Relaxed structures from a DFT study of the reaction B2H6 → H* + B2H5* (dissociative adsorption) on bare Ru(0001)

They can include metastable forms and reference structures, such as a clean host or a free molecule. Learned potentials proposed many of the starting structures, and made any amorphous part.

A slab (B2H6Ru64), relaxed in r2SCAN+rVV10 with the first 32 atoms held:
72
Lattice="10.788 0 0 -5.394 9.3427 0 0 0 25" pbc="T T F"
Ru 0 1.557 6
Ru 2.697 1.557 6
Ru 5.394 1.557 6
Ru 8.091 1.557 6
Ru -1.348 3.893 6
Ru 1.348 3.893 6
Ru 4.045 3.893 6
Ru 6.743 3.893 6
Ru -2.697 6.228 6
Ru 0 6.228 6
Ru 2.697 6.228 6
Ru 5.394 6.228 6
Ru -4.045 8.564 6
Ru -1.348 8.564 6
Ru 1.348 8.564 6
Ru 4.045 8.564 6
Ru 1.348 0.779 8.126
Ru 4.045 0.779 8.126
Ru 6.743 0.779 8.126
Ru 9.44 0.779 8.126
Ru 0 3.114 8.126
Ru 2.697 3.114 8.126
Ru 5.394 3.114 8.126
Ru 8.091 3.114 8.126
Ru -1.348 5.45 8.126
Ru 1.348 5.45 8.126
Ru 4.045 5.45 8.126
Ru 6.743 5.45 8.126
Ru -2.697 7.786 8.126
Ru 0 7.786 8.126
Ru 2.697 7.786 8.126
Ru 5.394 7.786 8.126
Ru 2.696 1.551 10.241
Ru -1.364 3.9 10.232
Ru 1.343 3.889 10.221
Ru 4.044 3.908 10.242
Ru 6.742 3.897 10.226
Ru 1.345 8.558 10.247
Ru -0.006 1.56 10.26
Ru 5.388 1.557 10.254
Ru 8.095 1.562 10.254
Ru -2.701 6.236 10.264
Ru 0.006 6.224 10.266
Ru 2.692 6.231 10.267
Ru 5.397 6.238 10.26
Ru -4.046 8.562 10.252
Ru -1.35 8.557 10.25
Ru 4.044 8.564 10.255
Ru 9.392 0.732 12.323
Ru 4.065 0.759 12.31
Ru 6.742 0.766 12.294
Ru 2.795 3.096 12.314
Ru 5.413 3.126 12.306
Ru 8.054 3.131 12.309
Ru 6.745 5.443 12.292
Ru -1.38 5.479 12.298
Ru 4.08 5.488 12.3
Ru -2.686 7.782 12.299
Ru -0.002 7.789 12.301
Ru 2.694 7.795 12.3
Ru 5.387 7.791 12.298
Ru 1.347 0.785 12.386
Ru -0.026 3.078 12.399
Ru 1.35 5.464 12.386
H 9.378 2.397 13.346
H 4.082 2.353 13.419
B 1.42 3.797 13.764
H 1.476 1.12 14.136
B 0.726 2.219 14.241
H 1.32 5.048 14.169
H 1.642 3.115 14.854
H 0.041 2.016 15.201

A slab (B2H6Ru64), relaxed in r2SCAN+rVV10 with the first 32 atoms held:
72
Lattice="10.788 0 0 -5.394 9.3427 0 0 0 25" pbc="T T F"
Ru 0 1.557 6
Ru 2.697 1.557 6
Ru 5.394 1.557 6
Ru 8.091 1.557 6
Ru -1.348 3.893 6
Ru 1.349 3.893 6
Ru 4.046 3.893 6
Ru 6.743 3.893 6
Ru -2.697 6.229 6
Ru 0 6.229 6
Ru 2.697 6.229 6
Ru 5.394 6.229 6
Ru -4.045 8.564 6
Ru -1.348 8.564 6
Ru 1.349 8.564 6
Ru 4.046 8.564 6
Ru 1.349 0.779 8.126
Ru 4.045 0.779 8.126
Ru 6.743 0.779 8.126
Ru 9.44 0.779 8.126
Ru 0 3.114 8.126
Ru 2.697 3.114 8.126
Ru 5.394 3.114 8.126
Ru 8.091 3.114 8.126
Ru -1.348 5.45 8.126
Ru 1.349 5.45 8.126
Ru 4.046 5.45 8.126
Ru 6.743 5.45 8.126
Ru -2.697 7.786 8.126
Ru 0 7.786 8.126
Ru 2.697 7.786 8.126
Ru 5.394 7.786 8.126
Ru 2.694 1.556 10.226
Ru 1.334 3.887 10.242
Ru 6.746 3.899 10.247
Ru 0.001 6.235 10.221
Ru 2.702 6.232 10.241
Ru -1.363 8.574 10.232
Ru -0.007 1.55 10.26
Ru 5.391 1.551 10.254
Ru 8.09 1.559 10.256
Ru -1.353 3.896 10.268
Ru 4.043 3.898 10.253
Ru -2.69 6.226 10.266
Ru 5.4 6.234 10.25
Ru -4.054 8.564 10.264
Ru 1.343 8.568 10.26
Ru 4.047 8.565 10.251
Ru 1.356 0.78 12.292
Ru 4.013 0.802 12.309
Ru 6.759 0.843 12.323
Ru 9.432 0.782 12.298
Ru -0.016 3.066 12.3
Ru 2.697 3.092 12.306
Ru 5.404 3.121 12.294
Ru 8.081 3.113 12.3
Ru 1.414 5.374 12.315
Ru 4.072 5.443 12.31
Ru 6.739 5.45 12.301
Ru -2.739 7.798 12.299
Ru 5.403 7.778 12.299
Ru -1.36 5.442 12.386
Ru 0.019 7.826 12.397
Ru 2.69 7.784 12.387
H 5.309 0.022 13.345
H 2.7 4.631 13.419
B 0.119 6.215 13.764
H 2.464 7.507 14.137
H -1.014 5.676 14.169
B 1.136 7.607 14.24
H 0.819 6.365 14.853
H 0.967 8.302 15.199

A slab (B2H6Ru64), relaxed in r2SCAN+rVV10 with the first 32 atoms held:
72
Lattice="10.788 0 0 -5.394 9.3427 0 0 0 25" pbc="T T F"
Ru 0 1.557 6
Ru 2.697 1.557 6
Ru 5.394 1.557 6
Ru 8.091 1.557 6
Ru -1.348 3.893 6
Ru 1.349 3.893 6
Ru 4.046 3.893 6
Ru 6.743 3.893 6
Ru -2.697 6.229 6
Ru 0 6.229 6
Ru 2.697 6.229 6
Ru 5.394 6.229 6
Ru -4.045 8.564 6
Ru -1.348 8.564 6
Ru 1.349 8.564 6
Ru 4.046 8.564 6
Ru 1.349 0.779 8.126
Ru 4.045 0.779 8.126
Ru 6.743 0.779 8.126
Ru 9.44 0.779 8.126
Ru 0 3.114 8.126
Ru 2.697 3.114 8.126
Ru 5.394 3.114 8.126
Ru 8.091 3.114 8.126
Ru -1.348 5.45 8.126
Ru 1.349 5.45 8.126
Ru 4.046 5.45 8.126
Ru 6.743 5.45 8.126
Ru -2.697 7.786 8.126
Ru 0 7.786 8.126
Ru 2.697 7.786 8.126
Ru 5.394 7.786 8.126
Ru -0.005 1.556 10.25
Ru 2.693 1.558 10.249
Ru 5.387 1.56 10.244
Ru 1.344 3.901 10.223
Ru 4.055 3.897 10.25
Ru 6.738 3.891 10.249
Ru 2.699 6.224 10.237
Ru 1.348 8.562 10.243
Ru 4.043 8.562 10.245
Ru 8.094 1.558 10.251
Ru -1.348 3.887 10.268
Ru -2.7 6.231 10.257
Ru -0.003 6.224 10.251
Ru 5.401 6.235 10.256
Ru -4.046 8.561 10.259
Ru -1.352 8.57 10.253
Ru 1.354 0.74 12.297
Ru 9.423 0.741 12.313
Ru 4.047 0.767 12.294
Ru 6.726 0.771 12.294
Ru 2.731 3.099 12.346
Ru 5.406 3.112 12.295
Ru 8.04 3.124 12.314
Ru 6.747 5.447 12.294
Ru -1.388 5.46 12.335
Ru 4.067 5.474 12.294
Ru -2.708 7.802 12.301
Ru -0.002 7.806 12.319
Ru 2.699 7.788 12.296
Ru 5.388 7.794 12.296
Ru -0.025 3.102 12.433
Ru 1.37 5.519 12.375
H 9.438 2.322 13.352
H 0.08 6.302 13.41
B 1.411 3.92 13.784
H 2.573 3.186 14.052
B -0.012 3.452 14.702
H 1.12 4.173 15.022
H -0.831 4.276 15.013
H 0.074 2.456 15.362

A slab (B2H6Ru64), relaxed in r2SCAN+rVV10 with the first 32 atoms held:
72
Lattice="10.788 0 0 -5.394 9.3427 0 0 0 25" pbc="T T F"
Ru 0 1.557 6
Ru 2.697 1.557 6
Ru 5.394 1.557 6
Ru 8.091 1.557 6
Ru -1.348 3.893 6
Ru 1.348 3.893 6
Ru 4.045 3.893 6
Ru 6.743 3.893 6
Ru -2.697 6.228 6
Ru 0 6.228 6
Ru 2.697 6.228 6
Ru 5.394 6.228 6
Ru -4.045 8.564 6
Ru -1.348 8.564 6
Ru 1.348 8.564 6
Ru 4.045 8.564 6
Ru 1.348 0.779 8.126
Ru 4.045 0.779 8.126
Ru 6.743 0.779 8.126
Ru 9.44 0.779 8.126
Ru 0 3.114 8.126
Ru 2.697 3.114 8.126
Ru 5.394 3.114 8.126
Ru 8.091 3.114 8.126
Ru -1.348 5.45 8.126
Ru 1.348 5.45 8.126
Ru 4.045 5.45 8.126
Ru 6.743 5.45 8.126
Ru -2.697 7.786 8.126
Ru 0 7.786 8.126
Ru 2.697 7.786 8.126
Ru 5.394 7.786 8.126
Ru -0.003 1.544 10.232
Ru 5.385 1.561 10.246
Ru 1.34 3.894 10.222
Ru -0.006 6.235 10.241
Ru 2.705 6.224 10.242
Ru 4.046 8.565 10.227
Ru 2.693 1.568 10.265
Ru 8.095 1.561 10.255
Ru -1.35 3.891 10.259
Ru 4.042 3.891 10.267
Ru 6.74 3.896 10.255
Ru -2.702 6.233 10.251
Ru 5.403 6.231 10.26
Ru -4.044 8.56 10.264
Ru -1.357 8.57 10.25
Ru 1.344 8.564 10.253
Ru 1.354 0.741 12.298
Ru 9.432 0.746 12.31
Ru 4.043 0.781 12.302
Ru 6.726 0.791 12.294
Ru 5.397 3.113 12.3
Ru 8.023 3.103 12.322
Ru 6.739 5.448 12.299
Ru 4.091 5.466 12.299
Ru 1.378 5.55 12.316
Ru -2.698 7.803 12.299
Ru -0.01 7.82 12.31
Ru 2.712 7.804 12.306
Ru 5.387 7.796 12.292
Ru -0.049 3.116 12.396
Ru 2.704 3.115 12.386
Ru -1.347 5.452 12.386
H 9.461 2.255 13.346
H 1.382 7.032 13.421
B 1.295 4.007 13.764
H -0.992 5.393 14.137
H 2.33 3.297 14.169
B -0.419 4.192 14.24
H 0.814 4.537 14.854
H -0.937 3.699 15.2
